Relaxed surfaces of ZnNi7Cu4 (P63)

Miller indices refer to the conventional cell with roughly a = 4.3 Å, c = 16.4 Å. A slab's termination, or an adsorbate's site, needn't be the most stable one. Unless it was free, the lattice is the bulk crystal's, which may come from another functional.

A (0001) slab (8 Cu, 14 Ni and 2 Zn atoms, net moment 6.2 μB), relaxed in RPBE with the first 12 atoms held:
24
Lattice="4.4129 0 0 -2.2064 3.8217 0 0 0 28.7487" pbc="T T F"
Ni -0.733 1.273 11.198
Ni 1.471 2.55 11.198
Ni -0.738 3.82 11.198
Cu 0.735 1.281 13.302
Cu -1.464 2.544 13.302
Cu 0.729 3.817 13.302
Cu 2.206 1.274 15.446
Zn 0 0 15.465
Ni 0 2.548 15.46
Ni -0.732 1.288 17.546
Ni 1.457 2.544 17.546
Ni -0.725 3.812 17.546
Zn 0 0 6.957
Cu 0 2.548 7.084
Ni 2.206 1.274 7.174
Ni 2.944 0.006 9.172
Ni 0.739 1.269 9.172
Ni 2.935 2.547 9.172
Ni 2.943 0.001 19.569
Ni 0.736 1.272 19.569
Ni 2.94 2.548 19.569
Cu 1.472 0 21.657
Cu -0.736 1.275 21.657
Cu 1.47 2.547 21.657

A (0001) slab with H added as an adsorbate (24 Cu, 1 H, 42 Ni and 6 Zn atoms, net moment 19.4 μB), relaxed in RPBE with the first 54 atoms held:
73
Lattice="0 7.6433 0 -6.6193 3.8217 0 0 0 28.7487" pbc="T T F"
Cu -0.736 1.275 5.842
Cu -2.943 2.547 5.842
Cu -5.147 3.822 5.842
Cu -0.734 3.822 5.842
Cu -2.942 5.097 5.842
Cu -5.149 6.368 5.842
Cu -0.736 6.368 5.842
Cu -2.941 7.643 5.842
Cu -5.149 8.918 5.842
Ni -1.473 2.548 7.929
Ni -3.676 3.823 7.929
Ni -5.883 5.094 7.929
Ni -1.47 5.094 7.929
Ni -3.679 6.37 7.929
Ni -5.883 7.645 7.929
Ni -1.47 7.645 7.929
Ni -3.677 8.915 7.929
Ni -5.886 10.191 7.929
Ni -0.732 1.288 9.953
Ni -2.956 2.544 9.953
Ni -5.138 3.812 9.953
Ni -0.725 3.812 9.953
Ni -2.938 5.109 9.953
Ni -5.162 6.366 9.953
Ni -0.749 6.366 9.953
Ni -2.932 7.633 9.953
Ni -5.145 8.931 9.953
Zn 0 0 12.034
Ni -4.413 2.548 12.039
Ni 0 2.548 12.039
Zn -2.206 3.822 12.034
Ni -2.206 6.369 12.039
Zn -4.413 7.643 12.034
Cu -2.206 1.274 12.052
Cu -4.413 5.096 12.052
Cu 0 5.096 12.052
Cu -1.464 2.544 14.196
Cu -3.684 3.817 14.196
Cu -5.884 5.103 14.196
Cu -1.472 5.103 14.196
Cu -3.671 6.366 14.196
Cu -5.89 7.639 14.196
Cu -1.477 7.639 14.196
Cu -3.678 8.925 14.196
Cu -5.877 10.188 14.196
Ni -0.733 1.273 16.301
Ni -2.942 2.55 16.301
Ni -5.15 3.82 16.301
Ni -0.738 3.82 16.301
Ni -2.94 5.094 16.301
Ni -5.148 6.372 16.301
Ni -0.736 6.372 16.301
Ni -2.944 7.642 16.301
Ni -5.146 8.916 16.301
Ni -1.472 2.545 18.309
Ni -3.671 3.823 18.323
Ni -5.878 5.093 18.328
Ni -1.459 5.088 18.327
Ni -3.681 6.372 18.322
Ni -5.885 7.636 18.346
Ni -1.467 7.649 18.317
Ni -3.657 8.91 18.347
Ni -5.887 10.192 18.324
Ni -4.394 5.102 20.313
Ni -6.612 8.937 20.327
Ni -2.178 1.297 20.368
Cu -4.413 2.558 20.412
Cu -2.205 6.373 20.403
Cu -0.004 2.563 20.465
Zn -6.611 3.821 20.53
Zn -2.21 3.84 20.515
Zn -4.407 7.651 20.527
H -1.061 1.6 21.482

A (0001) slab with H added as an adsorbate (24 Cu, 1 H, 42 Ni and 6 Zn atoms, net moment 19.6 μB), relaxed in RPBE with the first 54 atoms held:
73
Lattice="0 7.6433 0 -6.6193 3.8217 0 0 0 28.7487" pbc="T T F"
Zn 0 0 5.707
Zn -2.206 3.822 5.707
Zn -4.413 7.643 5.707
Cu -4.413 2.548 5.834
Cu 0 2.548 5.834
Cu -2.206 6.369 5.834
Ni -2.206 1.274 5.924
Ni -4.413 5.096 5.924
Ni 0 5.096 5.924
Ni -1.477 2.547 7.922
Ni -3.675 3.828 7.922
Ni -5.88 5.09 7.922
Ni -1.467 5.09 7.922
Ni -3.684 6.369 7.922
Ni -5.881 7.649 7.922
Ni -1.468 7.649 7.922
Ni -3.674 8.912 7.922
Ni -5.89 10.19 7.922
Ni -0.733 1.273 9.948
Ni -2.942 2.55 9.948
Ni -5.15 3.82 9.948
Ni -0.738 3.82 9.948
Ni -2.94 5.094 9.948
Ni -5.148 6.372 9.948
Ni -0.736 6.372 9.948
Ni -2.944 7.642 9.948
Ni -5.146 8.916 9.948
Cu -1.464 2.544 12.052
Cu -3.684 3.817 12.052
Cu -5.884 5.103 12.052
Cu -1.472 5.103 12.052
Cu -3.671 6.366 12.052
Cu -5.89 7.639 12.052
Cu -1.477 7.639 12.052
Cu -3.678 8.925 12.052
Cu -5.877 10.188 12.052
Zn 0 0 14.215
Cu -2.206 1.274 14.196
Ni -4.413 2.548 14.21
Ni 0 2.548 14.21
Zn -2.206 3.822 14.215
Cu -4.413 5.096 14.196
Cu 0 5.096 14.196
Ni -2.206 6.369 14.21
Zn -4.413 7.643 14.215
Ni -0.732 1.288 16.296
Ni -2.956 2.544 16.296
Ni -5.138 3.812 16.296
Ni -0.725 3.812 16.296
Ni -2.938 5.109 16.296
Ni -5.162 6.366 16.296
Ni -0.749 6.366 16.296
Ni -2.932 7.633 16.296
Ni -5.145 8.931 16.296
Ni -1.489 2.548 18.337
Ni -3.675 3.823 18.304
Ni -5.875 5.08 18.337
Ni -1.47 5.092 18.317
Ni -3.681 6.37 18.317
Ni -1.468 7.646 18.317
Ni -5.874 7.659 18.337
Ni -3.678 8.915 18.304
Ni -5.886 10.193 18.304
Cu -0.735 1.275 20.402
Cu -2.946 2.547 20.442
Cu -5.146 3.819 20.442
Cu -0.735 3.821 20.402
Cu -2.936 5.105 20.389
Cu -5.149 6.37 20.402
Cu -0.747 6.369 20.389
Cu -2.936 7.634 20.389
Cu -5.147 8.921 20.442
H -4.413 2.548 21.394
